Relaxed surfaces of ReB (P-6m2)

Miller indices refer to the conventional cell with roughly a = 2.9 Å, c = 3.0 Å. A slab's termination, or an adsorbate's site, needn't be the most stable one. Unless it was free, the lattice is the bulk crystal's, which may come from another functional.

A (10-10) slab (6 B and 6 Re atoms), relaxed in r2SCAN with the first 4 atoms held:
12
Lattice="2.8876 0 0 0 2.9281 0 0 0 27.8572" pbc="T T F"
Re 0 0 12.261
B 1.444 1.464 13.095
Re 1.444 0 14.762
B 0 1.464 15.596
Re 0 0 7.363
B 1.444 1.464 8.078
Re 1.444 0 9.755
B 0 1.464 10.603
Re 0 0 17.261
B 1.444 1.464 18.078
Re 1.444 0 19.758
B 0 1.464 20.365

A (11-20) slab (22 B and 22 Re atoms), relaxed in r2SCAN with the first 24 atoms held:
44
Lattice="2.9281 0 0 0 10.0029 0 0 0 30.4018" pbc="T T F"
B 1.464 0.834 11.591
Re 0 2.501 11.591
B 1.464 5.835 11.591
Re 0 7.502 11.591
Re 0 0 13.035
B 1.464 3.334 13.035
Re 0 5.001 13.035
B 1.464 8.336 13.035
B 1.464 0.834 14.479
Re 0 2.501 14.479
B 1.464 5.835 14.479
Re 0 7.502 14.479
Re 0 0 15.923
B 1.464 3.334 15.923
Re 0 5.001 15.923
B 1.464 8.336 15.923
B 1.464 0.834 17.367
Re 0 2.501 17.367
B 1.464 5.835 17.367
Re 0 7.502 17.367
Re 0 0 18.81
B 1.464 3.334 18.81
Re 0 5.001 18.81
B 1.464 8.336 18.81
Re 0 0.039 7.314
B 1.464 8.583 7.486
B 1.464 0.843 8.724
Re 0 7.543 8.713
Re 0 2.427 8.804
B 1.464 5.988 8.946
Re 0 0.011 10.148
B 1.464 3.33 10.13
Re 0 4.998 10.139
B 1.464 8.347 10.17
B 1.464 0.844 20.232
Re 0 2.513 20.253
B 1.464 5.831 20.272
Re 0 7.499 20.265
B 1.464 8.485 21.46
Re 0 4.928 21.597
Re 0 0.039 21.689
B 1.464 3.343 21.677
B 1.464 1.083 22.91
Re 0 2.54 23.088

A (11-21) slab (24 B and 24 Re atoms), relaxed in r2SCAN:
48
Lattice="5.0015 0 0 0 6.5295 0 0 0 30.0593" pbc="T T F"
Re 2.462 0.682 8.035
Re 4.989 3.817 8.057
B 4.094 5.816 8.294
B 0.822 5.855 8.415
B 3.291 2.609 8.521
Re 4.968 1.242 9.208
Re 2.471 4.525 9.184
B 0.817 3.22 9.856
B 3.283 6.504 9.867
Re 2.484 1.915 10.499
Re 4.993 5.163 10.502
B 0.792 0.598 11.144
B 3.286 3.872 11.137
Re 4.965 2.545 11.787
Re 2.463 5.813 11.789
B 3.293 1.24 12.441
B 0.791 4.503 12.441
Re 2.461 3.193 13.088
Re 4.964 6.456 13.088
B 0.796 1.879 13.734
B 3.297 5.144 13.735
Re 2.462 0.564 14.383
Re 4.963 3.831 14.383
B 3.294 2.519 15.029
B 0.794 5.782 15.031
Re 4.963 1.207 15.676
Re 2.462 4.469 15.676
B 0.796 3.156 16.324
B 3.297 6.422 16.325
Re 2.463 1.845 16.971
Re 4.962 5.108 16.972
B 0.793 0.531 17.619
B 3.292 3.798 17.619
Re 4.963 2.488 18.27
Re 2.465 5.755 18.272
B 3.293 1.173 18.915
B 0.785 4.428 18.923
Re 2.492 3.137 19.557
Re 4.985 6.386 19.56
B 0.782 1.796 20.193
B 3.318 5.081 20.204
Re 2.467 0.529 20.852
Re 4.972 3.775 20.876
B 0.79 5.692 21.538
B 3.322 2.445 21.644
B 1.593 2.484 21.766
Re 4.963 1.089 22.024
Re 2.488 4.484 22.002

A (21-30) slab (30 B and 30 Re atoms), relaxed in r2SCAN with the first 24 atoms held:
60
Lattice="5.8563 0 0 0 7.6399 0 0 0 28.6978" pbc="T T F"
Re 0 6.003 11.671
Re 2.928 6.003 11.671
B 1.464 4.366 11.986
B 4.392 4.366 11.986
Re 0 1.091 12.616
Re 2.928 1.091 12.616
B 1.464 7.094 12.931
B 4.392 7.094 12.931
Re 0 3.82 13.561
Re 2.928 3.82 13.561
B 1.464 2.183 13.876
B 4.392 2.183 13.876
Re 0 6.548 14.506
Re 2.928 6.548 14.506
B 1.464 4.911 14.822
B 4.392 4.911 14.822
Re 0 1.637 15.452
Re 2.928 1.637 15.452
B 1.464 0 15.767
B 4.392 0 15.767
Re 0 4.366 16.397
Re 2.928 4.366 16.397
B 1.464 2.729 16.712
B 4.392 2.729 16.712
B 1.464 4.367 7.604
Re 2.935 2.728 7.985
Re 5.85 2.728 7.985
B 4.392 1.217 8.314
B 1.464 1.268 8.318
Re 0.014 5.413 8.913
Re 2.914 5.413 8.913
B 4.392 3.856 9.146
B 1.464 3.811 9.275
Re 0.003 0.555 9.757
Re 2.926 0.555 9.757
B 1.464 6.549 10.07
B 4.392 6.575 10.059
Re 2.944 3.288 10.73
Re 5.84 3.288 10.73
B 1.464 1.634 11.044
B 4.392 1.616 11.038
Re 0.004 7.09 17.316
Re 2.924 7.09 17.316
B 4.392 5.446 17.663
B 1.464 5.453 17.661
Re 0.002 2.185 18.292
Re 2.926 2.185 18.292
B 4.392 0.542 18.541
B 1.464 0.556 18.581
Re 0.004 4.904 19.239
Re 2.925 4.904 19.239
B 1.464 3.244 19.606
B 4.392 3.278 19.665
Re 2.98 0.07 20.136
Re 5.804 0.07 20.136
B 1.464 6.207 20.138
B 4.392 6.102 20.204
Re 2.93 2.499 21.026
Re 5.854 2.499 21.026
B 4.392 1.038 21.428
